Relaxed structures: Im-3m Ta(100) on P-1 HfZrO4(001) [baddeleyite (001)]

5 cells of Ta(100) on 2 of HfZrO4(001), with [012] along [1-10]; the film is strained by −0.3% and −1.7% in the plane and +1.6% along its normal. The learned potential PET-MAD placed the film on the substrate, for up to three pairs of terminations. DFT then relaxed up to 6 Å on each side of the interface, with the rest of the substrate held and the rest of the film rigid, and the same atoms of each slab alone.

The interface (Hf16O64Ta35Zr16), relaxed in r2SCAN+rVV10:
131
Lattice="-5.1058 5.1936 0 -5.1307 -5.1936 0 0 0 44.8" pbc="T T F"
O -7.438 -1.474 6.505
O -2.32 -1.474 6.505
O -5.143 -4.119 6.848
O -5.13 1.075 6.848
Zr -8.68 -0.184 7.401
Zr -3.561 -0.184 7.401
Hf -6.309 -2.714 7.683
Hf -6.297 2.479 7.683
O -4.774 -1.516 8.164
O -4.761 3.677 8.164
O -7.875 1.356 8.571
O -2.757 1.356 8.571
O -7.499 -1.195 9.075
O -2.381 -1.195 9.075
O -5.559 -3.468 9.612
O -5.547 1.725 9.612
Hf -3.865 -2.338 9.987
Hf -3.852 2.856 9.987
Zr -6.73 0.26 10.368
Zr -1.612 0.26 10.368
O -5.064 -0.885 10.732
O -5.051 4.308 10.732
O -8.319 1.36 11.328
O -3.2 1.36 11.328
O -7.856 -1.332 11.637
O -2.737 -1.332 11.637
O -6.02 0.894 12.323
O -0.902 0.894 12.323
Zr -9.411 -0.194 12.599
Zr -4.292 -0.194 12.599
Hf -7.201 -2.783 13.027
Hf -7.189 2.41 13.027
O -5.474 -1.713 13.304
O -5.461 3.48 13.304
O -8.753 1.296 14.007
O -3.635 1.296 14.007
O -8.27 -1.251 14.223
O -3.152 -1.251 14.223
O -6.444 -3.435 14.927
O -6.431 1.758 14.927
Hf -4.716 -2.366 15.204
Hf -4.704 2.828 15.204
Zr -7.612 0.239 15.632
Zr -2.494 0.239 15.632
O -5.885 -0.85 15.907
O -5.872 4.344 15.907
O -4.086 -3.826 16.619
O -4.074 1.368 16.619
O -8.694 -1.334 16.835
O -3.575 -1.334 16.835
O -6.883 0.883 17.547
O -1.764 0.883 17.547
Zr -5.155 -0.206 17.823
Zr -5.142 4.988 17.823
Hf -2.945 -2.794 18.25
Hf -2.933 2.399 18.25
O -6.336 -1.725 18.527
O -6.324 3.469 18.527
O -4.51 -3.909 19.231
O -4.497 1.284 19.231
O -4.014 -1.262 19.447
O -4.002 3.932 19.447
O -7.294 1.747 20.151
O -2.175 1.747 20.151
Hf -5.579 -2.377 20.428
Hf -5.566 2.817 20.428
Zr -8.475 0.228 20.856
Zr -3.357 0.228 20.856
O -6.747 -0.861 21.131
O -1.629 -0.861 21.131
O -4.95 -3.859 21.811
O -4.92 1.36 21.815
O -4.453 -1.373 22.083
O -4.416 3.846 22.062
O -7.705 0.926 22.757
O -2.652 0.863 22.822
Zr -5.961 -0.16 23.003
Zr -0.955 -0.312 23.077
Hf -3.918 -2.894 23.513
Hf -3.739 2.463 23.499
O -2.206 -1.799 23.868
O -7.256 -1.494 23.882
O -5.406 -4.043 24.317
O -5.222 1.253 24.406
O -4.935 3.816 24.655
O -4.84 -1.301 24.75
O -2.992 1.967 25.484
O -8.215 1.478 25.625
Hf -6.457 2.483 25.594
Hf -6.646 -1.749 25.836
Zr -3.783 0.177 25.917
Zr -9.933 0.154 26.14
O -1.907 -0.711 26.276
O -5.715 -3.255 26.701
O -5.896 0.227 26.707
O -8.233 -0.873 26.851
Ta -7.585 0.878 28.109
Ta -1.6 -1.325 28.274
Ta -3.929 3.052 28.303
Ta -4.908 -0.153 28.583
Ta -5.691 -3.151 28.663
Ta -3.608 -2.212 30.047
Ta -9.848 -0.112 29.982
Ta -2.738 0.897 29.995
Ta -6.876 -1.176 30.122
Ta -5.778 1.932 30.115
Ta -5.787 -3.292 31.703
Ta -1.659 -1.154 31.733
Ta -4.707 -0.144 31.737
Ta -3.711 2.987 31.72
Ta -7.8 0.887 31.755
Ta -3.687 -2.229 33.43
Ta -6.755 -1.19 33.43
Ta -9.823 -0.152 33.43
Ta -2.655 0.887 33.43
Ta -5.724 1.926 33.43
Ta -5.739 -3.269 35.128
Ta -1.639 -1.192 35.128
Ta -4.708 -0.153 35.128
Ta -7.776 0.886 35.128
Ta -3.676 2.963 35.128
Ta -3.691 -2.231 36.808
Ta -6.76 -1.192 36.808
Ta -9.828 -0.154 36.808
Ta -2.66 0.885 36.808
Ta -5.729 1.924 36.808
Ta -5.742 -3.269 38.28
Ta -1.643 -1.192 38.28
Ta -4.711 -0.153 38.28
Ta -7.78 0.886 38.28
Ta -3.68 2.963 38.28

The strained slab of Im-3m Ta(100) alone (Ta35), relaxed in r2SCAN+rVV10:
35
Lattice="-5.1058 5.1936 0 -5.1307 -5.1936 0 0 0 23.04" pbc="T T F"
Ta -5.725 -3.386 6.675
Ta -1.625 -1.309 6.675
Ta -4.694 -0.27 6.675
Ta -7.762 0.768 6.675
Ta -3.663 2.846 6.675
Ta -3.674 -2.347 8.124
Ta -6.743 -1.309 8.124
Ta -9.811 -0.27 8.124
Ta -2.643 0.769 8.124
Ta -5.711 1.807 8.124
Ta -5.723 -3.386 9.776
Ta -1.624 -1.309 9.776
Ta -4.692 -0.27 9.776
Ta -7.76 0.769 9.776
Ta -3.661 2.846 9.776
Ta -3.673 -2.348 11.517
Ta -6.742 -1.309 11.517
Ta -9.81 -0.27 11.517
Ta -2.642 0.768 11.517
Ta -5.71 1.807 11.517
Ta -5.725 -3.388 13.215
Ta -1.626 -1.311 13.215
Ta -4.694 -0.272 13.215
Ta -7.763 0.767 13.215
Ta -3.663 2.844 13.215
Ta -3.678 -2.35 14.896
Ta -6.746 -1.311 14.896
Ta -9.815 -0.272 14.896
Ta -2.647 0.766 14.896
Ta -5.715 1.805 14.896
Ta -5.729 -3.388 16.367
Ta -1.629 -1.31 16.367
Ta -4.698 -0.272 16.367
Ta -7.766 0.767 16.367
Ta -3.667 2.844 16.367

The interface (Hf16O64Ta35Zr16), relaxed in r2SCAN+rVV10:
131
Lattice="-5.1058 5.1936 0 -5.1307 -5.1936 0 0 0 46.08" pbc="T T F"
O -7.01 -1.061 7.122
O -1.892 -1.061 7.122
O -4.662 -3.581 7.443
O -4.649 1.612 7.443
Hf -3.125 -2.327 8.046
Hf -3.113 2.866 8.046
Zr -5.858 0.219 8.251
Zr -0.74 0.219 8.251
O -4.362 -1.016 8.787
O -4.349 4.178 8.787
O -7.433 1.336 9.182
O -2.315 1.336 9.182
O -7.093 -1.351 9.705
O -1.974 -1.351 9.705
O -5.138 -4.221 10.222
O -5.126 0.973 10.222
Zr -8.574 -0.189 10.615
Zr -3.456 -0.189 10.615
Hf -6.318 -2.779 10.998
Hf -6.305 2.415 10.998
O -4.654 -1.647 11.362
O -4.642 3.546 11.362
O -7.881 1.329 11.949
O -2.763 1.329 11.949
O -7.433 -1.22 12.266
O -2.314 -1.22 12.266
O -5.581 -3.424 12.937
O -5.569 1.769 12.937
Hf -3.854 -2.354 13.214
Hf -3.841 2.839 13.214
Zr -6.75 0.25 13.642
Zr -1.632 0.25 13.642
O -5.022 -0.838 13.917
O -5.01 4.355 13.917
O -8.329 1.379 14.629
O -3.211 1.379 14.629
O -7.831 -1.323 14.845
O -2.713 -1.323 14.845
O -6.02 0.894 15.557
O -0.902 0.894 15.557
Zr -9.411 -0.194 15.833
Zr -4.292 -0.194 15.833
Hf -7.201 -2.783 16.261
Hf -7.189 2.41 16.261
O -5.474 -1.713 16.538
O -5.461 3.48 16.538
O -8.753 1.296 17.241
O -3.635 1.296 17.241
O -8.27 -1.251 17.457
O -3.152 -1.251 17.457
O -6.444 -3.435 18.161
O -6.431 1.758 18.161
Hf -4.716 -2.366 18.438
Hf -4.704 2.828 18.438
Zr -7.612 0.239 18.866
Zr -2.494 0.239 18.866
O -5.885 -0.85 19.141
O -5.872 4.344 19.141
O -4.086 -3.826 19.853
O -4.074 1.368 19.853
O -8.694 -1.334 20.069
O -3.575 -1.334 20.069
O -6.883 0.883 20.782
O -1.764 0.883 20.782
Zr -5.155 -0.206 21.057
Zr -5.142 4.988 21.057
Hf -2.945 -2.794 21.485
Hf -2.933 2.399 21.485
O -6.336 -1.725 21.762
O -6.324 3.469 21.762
O -4.472 -3.912 22.39
O -4.503 1.286 22.467
O -4.006 -1.256 22.721
O -4.015 3.919 22.699
O -7.26 1.7 23.342
O -2.155 1.634 23.385
Hf -5.576 -2.412 23.645
Hf -5.588 2.819 23.692
Zr -8.446 0.207 24.064
Zr -3.383 0.213 24.163
O -6.805 -1.007 24.435
O -5.004 -3.987 24.805
O -1.866 -1.196 24.777
O -4.928 1.359 25.033
O -4.42 3.936 25.329
O -4.457 -1.379 25.358
O -7.543 0.986 25.95
O -2.69 0.796 26.198
Zr -6.118 -0.47 26.39
Zr -0.732 0.177 26.383
Hf -2.99 -2.357 26.476
Hf -4.067 2.425 26.701
O -7.365 -1.934 27.059
O -4.654 -3.453 27.182
O -6.141 3.344 27.255
O -5.077 0.835 27.656
Ta -3.754 -0.071 29.026
Ta -4.519 -2.983 29.063
Ta -7.602 -1.645 29.061
Ta -5.474 4.123 29.145
Ta -6.596 1.103 29.176
Ta -1.505 1.159 30.58
Ta -4.434 2.212 30.734
Ta -2.47 -1.925 30.767
Ta -5.588 -0.913 30.798
Ta -8.695 0.201 30.809
Ta -4.578 -2.961 32.425
Ta -7.61 -1.942 32.413
Ta -3.498 0.142 32.38
Ta -6.574 1.206 32.431
Ta -5.547 4.306 32.416
Ta -2.491 -1.921 34.114
Ta -5.559 -0.882 34.114
Ta -8.628 0.157 34.114
Ta -1.46 1.196 34.114
Ta -4.528 2.234 34.114
Ta -4.543 -2.961 35.813
Ta -7.612 -1.922 35.813
Ta -3.512 0.155 35.813
Ta -6.58 1.194 35.813
Ta -5.549 4.31 35.813
Ta -2.496 -1.923 37.493
Ta -5.564 -0.884 37.493
Ta -8.633 0.155 37.493
Ta -1.465 1.193 37.493
Ta -4.533 2.232 37.493
Ta -4.547 -2.961 38.965
Ta -7.615 -1.922 38.965
Ta -3.516 0.156 38.965
Ta -6.584 1.194 38.965
Ta -5.553 4.31 38.965
